Relaxed structures: Na3Bi

Films of Na3Bi were cut with (0001), (10-10) or (10-11) faces. Each has the bulk's composition, and bare surfaces. The in-plane lattice was held at the bulk's, and all atoms relaxed.

Na3Bi (P-3c1), relaxed in HSE06:
{"group": "P-3c1", "cell": {"a": 9.413, "c": 9.637}, "sites": [["Bi", "6f", 0, 0.3355, 0.75], ["Na", "2a", 0, 0, 0.25], ["Na", "4d", "1/3", "2/3", 0.2115], ["Na", "12g", 0.0293, 0.3502, 0.4167]]}

Na3Bi (P-3c1), relaxed in PBEsol:
{"group": "P-3c1", "cell": {"a": 9.383, "c": 9.609}, "sites": [["Bi", "6f", 0, 0.3365, 0.75], ["Na", "2a", 0, 0, 0.25], ["Na", "4d", "1/3", "2/3", 0.2026], ["Na", "12g", 0.0342, 0.3533, 0.417]]}

Na3Bi (P-3c1), relaxed in r2SCAN+D4:
{"group": "P-3c1", "cell": {"a": 9.375, "c": 9.601}, "sites": [["Bi", "6f", 0, 0.3352, 0.75], ["Na", "2a", 0, 0, 0.25], ["Na", "4d", "1/3", "2/3", 0.2136], ["Na", "12g", 0.0271, 0.3488, 0.4166]]}

The (0001) surface of Na3Bi (P-3c1), 14.4 Å film, relaxed in HSE06:
36
Lattice="9.4141 0 0 -4.7071 8.1529 0 0 0 25.8181" pbc="T T F"
Na 6.319 0.235 6.657
Na 1.751 2.563 6.657
Na 6.051 5.355 6.657
Na 0 5.435 7.528
Bi -1.558 2.759 8.004
Bi 3.097 5.424 8.004
Bi -1.539 8.123 8.004
Na 0 0 8.34
Na 4.707 2.718 8.523
Na 1.305 3.046 9.743
Na -2.721 5.5 9.743
Na 1.417 7.76 9.743
Na 3.11 0.28 11.266
Na 7.617 2.554 11.266
Na 3.394 5.319 11.266
Na 0 5.435 12.589
Na 0 0 12.909
Bi 6.251 0 12.909
Bi 1.582 2.739 12.909
Bi -3.125 5.413 12.909
Na 4.707 2.718 13.23
Na -1.313 2.834 14.552
Na 2.91 5.599 14.552
Na -1.597 7.873 14.552
Na 6.124 0.393 16.075
Na 1.986 2.653 16.075
Na 6.012 5.107 16.075
Na 0 5.435 17.295
Na 0 0 17.478
Bi 3.168 0.03 17.814
Bi 7.804 2.729 17.814
Bi 3.149 5.394 17.814
Na 4.707 2.718 18.29
Na 1.344 2.798 19.162
Na -2.956 5.59 19.162
Na 1.612 7.918 19.162

The (0001) surface of Na3Bi (P-3c1), 14.4 Å film, relaxed in PBEsol:
36
Lattice="9.3825 0 0 -4.6913 8.1255 0 0 0 25.8181" pbc="T T F"
Na 6.277 0.276 6.671
Na 1.792 2.552 6.671
Na 6.005 5.298 6.671
Na 0 5.417 7.497
Bi -1.556 2.756 8.032
Bi 3.082 5.4 8.032
Bi -1.526 8.095 8.032
Na 0 0 8.38
Na 4.691 2.709 8.643
Na 1.278 3.057 9.754
Na -2.683 5.49 9.754
Na 1.405 7.704 9.754
Na 3.1 0.296 11.274
Na 7.576 2.536 11.274
Na 3.398 5.293 11.274
Na 0 5.417 12.548
Na 0 0 12.909
Bi 6.225 0 12.909
Bi 1.579 2.735 12.909
Bi -3.112 5.391 12.909
Na 4.691 2.709 13.27
Na -1.293 2.833 14.544
Na 2.885 5.589 14.544
Na -1.591 7.829 14.544
Na 6.096 0.421 16.064
Na 2.008 2.635 16.064
Na 5.969 5.069 16.064
Na 0 5.417 17.176
Na 0 0 17.438
Bi 3.165 0.031 17.787
Bi 7.773 2.725 17.787
Bi 3.136 5.369 17.787
Na 4.691 2.709 18.321
Na 1.314 2.828 19.147
Na -2.899 5.574 19.147
Na 1.585 7.85 19.147

The (0001) surface of Na3Bi (P-3c1), 14.4 Å film, relaxed in r2SCAN:
36
Lattice="9.4048 0 0 -4.7024 8.1448 0 0 0 25.8181" pbc="T T F"
Na 6.303 0.249 6.662
Na 1.766 2.561 6.662
Na 6.038 5.335 6.662
Na 0 5.43 7.534
Bi -1.558 2.757 8.026
Bi 3.094 5.417 8.026
Bi -1.536 8.115 8.026
Na 0 0 8.317
Na 4.702 2.715 8.533
Na 1.304 3.035 9.743
Na -2.726 5.498 9.743
Na 1.422 7.757 9.743
Na 3.109 0.276 11.277
Na 7.611 2.554 11.277
Na 3.387 5.314 11.277
Na 0 5.43 12.594
Na 0 0 12.909
Bi 6.245 0 12.909
Bi 1.58 2.737 12.909
Bi -3.122 5.408 12.909
Na 4.702 2.715 13.224
Na -1.315 2.831 14.541
Na 2.909 5.59 14.541
Na -1.593 7.869 14.541
Na 6.124 0.388 16.075
Na 1.976 2.647 16.075
Na 6.006 5.11 16.075
Na 0 5.43 17.285
Na 0 0 17.501
Bi 3.166 0.03 17.792
Bi 7.796 2.727 17.792
Bi 3.145 5.388 17.792
Na 4.702 2.715 18.284
Na 1.335 2.81 19.157
Na -2.936 5.583 19.157
Na 1.601 7.896 19.157

The (0001) surface of Na3Bi (P-3c1), 14.4 Å film, relaxed in r2SCAN+D4:
36
Lattice="9.374 0 0 -4.687 8.1181 0 0 0 25.8181" pbc="T T F"
Na 6.3 0.217 6.653
Na 1.725 2.554 6.653
Na 6.036 5.347 6.653
Na 0 5.412 7.595
Bi -1.553 2.74 8.034
Bi 3.091 5.403 8.034
Bi -1.538 8.094 8.034
Na 0 0 8.337
Na 4.687 2.706 8.492
Na 1.33 2.991 9.741
Na -2.762 5.471 9.741
Na 1.432 7.774 9.741
Na 3.101 0.254 11.283
Na 7.604 2.559 11.283
Na 3.356 5.305 11.283
Na 0 5.412 12.602
Na 0 0 12.909
Bi 6.228 0 12.909
Bi 1.573 2.725 12.909
Bi -3.114 5.394 12.909
Na 4.687 2.706 13.216
Na -1.331 2.813 14.536
Na 2.917 5.559 14.536
Na -1.586 7.865 14.536
Na 6.119 0.344 16.077
Na 1.925 2.647 16.077
Na 6.017 5.127 16.077
Na 0 5.412 17.326
Na 0 0 17.481
Bi 3.149 0.025 17.784
Bi 7.778 2.715 17.784
Bi 3.134 5.378 17.784
Na 4.687 2.706 18.223
Na 1.349 2.771 19.165
Na -2.962 5.564 19.165
Na 1.613 7.901 19.165

The (10-10) surface of Na3Bi (P-3c1), 13.5 Å film, relaxed in HSE06:
40
Lattice="9.4141 0 0 0 9.6381 0 0 0 24.0661" pbc="T T F"
Na 7.974 0.748 6.48
Na 1.44 5.567 6.48
Na 4.407 2.776 6.571
Na 5.007 7.596 6.571
Bi 1.411 2.433 6.656
Bi 8.003 7.252 6.656
Na 8.06 4.122 6.945
Na 1.354 8.941 6.945
Na 3.304 0.866 9.171
Bi 6.209 2.446 9.163
Na 6.11 5.685 9.171
Bi 3.205 7.265 9.163
Na 9.369 2.011 9.355
Na 2.793 4.049 9.356
Na 0.046 6.83 9.355
Na 6.621 8.868 9.356
Na 7.9 4.044 11.67
Na 1.514 8.863 11.67
Bi 1.522 2.41 12.033
Na 4.686 2.41 12.033
Na 4.728 7.229 12.033
Bi 7.892 7.229 12.033
Na 7.9 0.776 12.396
Na 1.514 5.595 12.396
Na 2.793 0.77 14.71
Na 9.369 2.808 14.711
Na 6.621 5.589 14.71
Na 0.046 7.627 14.711
Bi 6.209 2.373 14.903
Na 3.304 3.953 14.895
Bi 3.205 7.192 14.903
Na 6.11 8.772 14.895
Na 8.06 0.698 17.122
Na 1.354 5.517 17.122
Bi 1.411 2.386 17.41
Bi 8.003 7.205 17.41
Na 4.407 2.043 17.495
Na 5.007 6.862 17.495
Na 7.974 4.071 17.586
Na 1.44 8.89 17.586

The (10-10) surface of Na3Bi (P-3c1), 13.5 Å film, relaxed in PBEsol:
40
Lattice="9.3825 0 0 0 9.6093 0 0 0 24.0661" pbc="T T F"
Na 7.895 0.76 6.507
Na 1.488 5.564 6.507
Na 4.408 2.816 6.554
Na 4.974 7.621 6.554
Bi 1.403 2.432 6.737
Bi 7.98 7.237 6.737
Na 8.032 4.107 6.955
Na 1.351 8.911 6.955
Na 3.324 0.852 9.159
Bi 6.179 2.439 9.161
Na 6.058 5.657 9.159
Bi 3.203 7.244 9.161
Na 9.304 1.926 9.391
Na 2.805 4.039 9.394
Na 0.078 6.731 9.391
Na 6.577 8.844 9.394
Na 7.862 4.032 11.639
Na 1.521 8.836 11.639
Bi 1.515 2.402 12.033
Na 4.682 2.402 12.033
Na 4.701 7.207 12.033
Bi 7.867 7.207 12.033
Na 7.862 0.773 12.427
Na 1.521 5.578 12.427
Na 2.805 0.766 14.673
Na 9.304 2.878 14.675
Na 6.577 5.57 14.673
Na 0.078 7.683 14.675
Bi 6.179 2.366 14.905
Na 3.324 3.953 14.907
Bi 3.203 7.17 14.905
Na 6.058 8.757 14.907
Na 8.032 0.698 17.111
Na 1.351 5.503 17.111
Bi 1.403 2.373 17.329
Bi 7.98 7.177 17.329
Na 4.408 1.988 17.512
Na 4.974 6.793 17.512
Na 7.895 4.045 17.559
Na 1.488 8.85 17.559

The (10-10) surface of Na3Bi (P-3c1), 13.5 Å film, relaxed in r2SCAN:
40
Lattice="9.4048 0 0 0 9.6286 0 0 0 24.0661" pbc="T T F"
Na 7.97 0.747 6.476
Na 1.435 5.561 6.476
Na 4.406 2.767 6.562
Na 4.999 7.582 6.562
Bi 1.409 2.433 6.686
Bi 7.996 7.247 6.686
Na 8.047 4.118 6.945
Na 1.357 8.932 6.945
Na 3.296 0.869 9.179
Bi 6.198 2.449 9.171
Na 6.109 5.684 9.179
Bi 3.207 7.264 9.171
Na 9.347 2.019 9.368
Na 2.81 4.048 9.359
Na 0.057 6.833 9.368
Na 6.594 8.862 9.359
Na 7.883 4.04 11.684
Na 1.522 8.855 11.684
Bi 1.522 2.407 12.033
Na 4.681 2.407 12.033
Na 4.724 7.221 12.033
Bi 7.883 7.221 12.033
Na 7.883 0.774 12.382
Na 1.522 5.588 12.382
Na 2.81 0.767 14.707
Na 9.347 2.796 14.698
Na 6.594 5.581 14.707
Na 0.057 7.61 14.698
Bi 6.198 2.365 14.895
Na 3.296 3.945 14.887
Bi 3.207 7.179 14.895
Na 6.109 8.759 14.887
Na 8.047 0.697 17.121
Na 1.357 5.511 17.121
Bi 1.409 2.382 17.38
Bi 7.996 7.196 17.38
Na 4.406 2.047 17.504
Na 4.999 6.861 17.504
Na 7.97 4.067 17.59
Na 1.435 8.882 17.59

The (10-10) surface of Na3Bi (P-3c1), 13.5 Å film, relaxed in r2SCAN+D4:
40
Lattice="9.374 0 0 0 9.6013 0 0 0 24.0661" pbc="T T F"
Na 7.945 0.744 6.477
Na 1.429 5.545 6.477
Na 4.397 2.735 6.563
Na 4.977 7.536 6.563
Bi 1.405 2.425 6.695
Bi 7.969 7.226 6.695
Na 8.014 4.105 6.95
Na 1.36 8.905 6.95
Na 3.275 0.869 9.195
Bi 6.174 2.445 9.182
Na 6.099 5.669 9.195
Bi 3.2 7.245 9.182
Na 9.314 2.017 9.373
Na 2.815 4.037 9.357
Na 0.06 6.817 9.373
Na 6.559 8.838 9.357
Na 7.853 4.027 11.699
Na 1.521 8.828 11.699
Bi 1.517 2.4 12.033
Na 4.664 2.4 12.033
Na 4.71 7.201 12.033
Bi 7.857 7.201 12.033
Na 7.853 0.773 12.367
Na 1.521 5.574 12.367
Na 2.815 0.763 14.709
Na 9.314 2.784 14.694
Na 6.559 5.564 14.709
Na 0.06 7.585 14.694
Bi 6.174 2.356 14.884
Na 3.275 3.932 14.871
Bi 3.2 7.157 14.884
Na 6.099 8.733 14.871
Na 8.014 0.696 17.116
Na 1.36 5.497 17.116
Bi 1.405 2.375 17.371
Bi 7.969 7.176 17.371
Na 4.397 2.065 17.503
Na 4.977 6.866 17.503
Na 7.945 4.057 17.59
Na 1.429 8.857 17.59

The (10-11) surface of Na3Bi (P-3c1), 10.3 Å film, relaxed in HSE06:
40
Lattice="9.4141 0 0 -4.7071 12.6239 0 0 0 22.4811" pbc="T T F"
Bi -1.783 10.861 6.569
Na 7.093 2.344 6.693
Na 3.794 6.502 6.67
Na 4.606 10.68 6.893
Na -1.52 7.856 7.131
Bi 6.412 5.144 7.761
Na 1.294 0.764 7.93
Na 1.062 10.026 7.888
Na 4.566 0.446 8.074
Na 0.086 4.797 8.063
Bi 7.659 0.049 8.754
Na 3.636 4.425 9.182
Bi 1.812 7.119 9.237
Na 5.078 7.577 9.453
Na -2.347 10.867 9.646
Na 6.369 2.915 10.08
Bi 2.989 1.709 10.507
Na -1.564 6.146 10.615
Na 3.662 10.465 10.959
Na -0.126 1.524 11.109
Na 0.126 9.002 11.372
Na 5.753 0.061 11.522
Na 1.564 4.38 11.866
Bi -2.989 8.817 11.974
Na 3.046 7.611 12.402
Na -2.36 12.283 12.835
Na 4.336 2.949 13.028
Bi 7.602 3.407 13.244
Na 5.779 6.1 13.299
Bi 1.755 10.476 13.727
Na -0.086 5.728 14.418
Na 4.849 10.08 14.407
Na 8.352 0.5 14.593
Na -1.294 9.761 14.552
Bi 3.002 5.382 14.72
Na 1.52 2.67 15.35
Na 0.101 12.47 15.588
Na 5.62 4.024 15.812
Na 2.321 8.182 15.788
Bi -2.924 12.289 15.912

The (10-11) surface of Na3Bi (P-3c1), 10.3 Å film, relaxed in PBEsol:
40
Lattice="9.3825 0 0 -4.6913 12.5843 0 0 0 22.4811" pbc="T T F"
Bi -1.787 10.785 6.628
Na 7.096 2.344 6.696
Na 3.808 6.474 6.665
Na 4.574 10.553 6.987
Na -1.388 7.781 7.23
Bi 6.419 5.12 7.811
Na 1.263 0.755 7.903
Na 1.078 10.022 7.927
Na 4.541 0.484 8.046
Na 0.131 4.65 8.166
Bi 7.626 0.055 8.772
Na 3.642 4.429 9.202
Bi 1.802 7.099 9.215
Na 5.082 7.582 9.449
Na -2.32 10.86 9.683
Na 6.347 2.904 10.111
Bi 2.953 1.706 10.483
Na -1.545 6.12 10.628
Na 3.676 10.453 10.981
Na -0.141 1.515 11.127
Na 0.141 8.977 11.354
Na 5.706 0.04 11.5
Na 1.545 4.373 11.853
Bi -2.953 8.786 11.998
Na 3.035 7.588 12.37
Na -2.371 12.217 12.798
Na 4.3 2.91 13.032
Bi 7.581 3.394 13.267
Na 5.74 6.064 13.279
Bi 1.757 10.438 13.71
Na -0.131 5.843 14.315
Na 4.841 10.009 14.435
Na 8.304 0.47 14.554
Na -1.263 9.738 14.578
Bi 2.964 5.372 14.67
Na 1.388 2.712 15.251
Na 0.117 12.524 15.494
Na 5.575 4.019 15.816
Na 2.287 8.148 15.785
Bi -2.905 12.292 15.853

The (10-11) surface of Na3Bi (P-3c1), 10.3 Å film, relaxed in r2SCAN:
40
Lattice="9.4048 0 0 -4.7024 12.6114 0 0 0 22.4811" pbc="T T F"
Bi -1.781 10.819 6.619
Na 7.084 2.333 6.685
Na 3.804 6.485 6.661
Na 4.593 10.69 6.855
Na -1.48 7.812 7.112
Bi 6.417 5.13 7.777
Na 1.297 0.764 7.935
Na 1.079 10 7.893
Na 4.566 0.428 8.082
Na 0.1 4.757 8.091
Bi 7.661 0.043 8.759
Na 3.641 4.414 9.174
Bi 1.812 7.1 9.254
Na 5.087 7.582 9.436
Na -2.374 10.87 9.669
Na 6.359 2.897 10.077
Bi 2.99 1.71 10.501
Na -1.564 6.129 10.626
Na 3.643 10.442 10.954
Na -0.119 1.523 11.117
Na 0.119 8.992 11.364
Na 5.761 0.073 11.527
Na 1.564 4.386 11.856
Bi -2.99 8.806 11.98
Na 3.046 7.619 12.404
Na -2.328 12.256 12.812
Na 4.318 2.934 13.046
Bi 7.593 3.415 13.228
Na 5.764 6.101 13.307
Bi 1.744 10.472 13.722
Na -0.1 5.758 14.39
Na 4.839 10.087 14.399
Na -1.297 9.751 14.546
Na 8.326 0.516 14.588
Bi 2.988 5.386 14.704
Na 1.48 2.703 15.369
Na 0.109 12.437 15.626
Na 5.6 4.03 15.82
Na 2.32 8.182 15.796
Bi -2.921 12.307 15.862

The (10-11) surface of Na3Bi (P-3c1), 10.3 Å film, relaxed in r2SCAN+D4:
40
Lattice="9.374 0 0 -4.687 12.5733 0 0 0 22.4811" pbc="T T F"
Na 3.748 6.434 6.618
Bi -1.752 10.821 6.61
Na 7.046 2.327 6.673
Na 4.593 10.705 6.814
Na -1.492 7.808 7.104
Bi 6.37 5.122 7.767
Na 1.314 0.805 7.932
Na 1.087 9.978 7.899
Na 4.569 0.446 8.103
Na 0.073 4.733 8.087
Bi 7.658 0.054 8.763
Na 3.615 4.406 9.209
Bi 1.774 7.071 9.268
Na 5.043 7.57 9.417
Na -2.391 10.866 9.656
Na 6.356 2.904 10.081
Bi 2.998 1.696 10.529
Na -1.54 6.144 10.596
Na 3.619 10.399 10.948
Na -0.1 1.493 11.133
Na 0.1 8.99 11.348
Na 5.755 0.084 11.533
Na 1.54 4.339 11.885
Bi -2.998 8.788 11.952
Na 3.018 7.58 12.4
Na -2.296 12.191 12.825
Na 4.331 2.914 13.064
Bi 7.6 3.413 13.213
Na 5.759 6.077 13.272
Bi 1.716 10.429 13.718
Na -0.073 5.751 14.394
Na 4.805 10.038 14.378
Na -1.314 9.678 14.549
Na 8.287 0.506 14.582
Bi 3.004 5.362 14.714
Na 1.492 2.676 15.377
Na 0.094 12.351 15.667
Na 2.328 8.156 15.808
Na 5.626 4.05 15.863
Bi -2.935 12.236 15.871
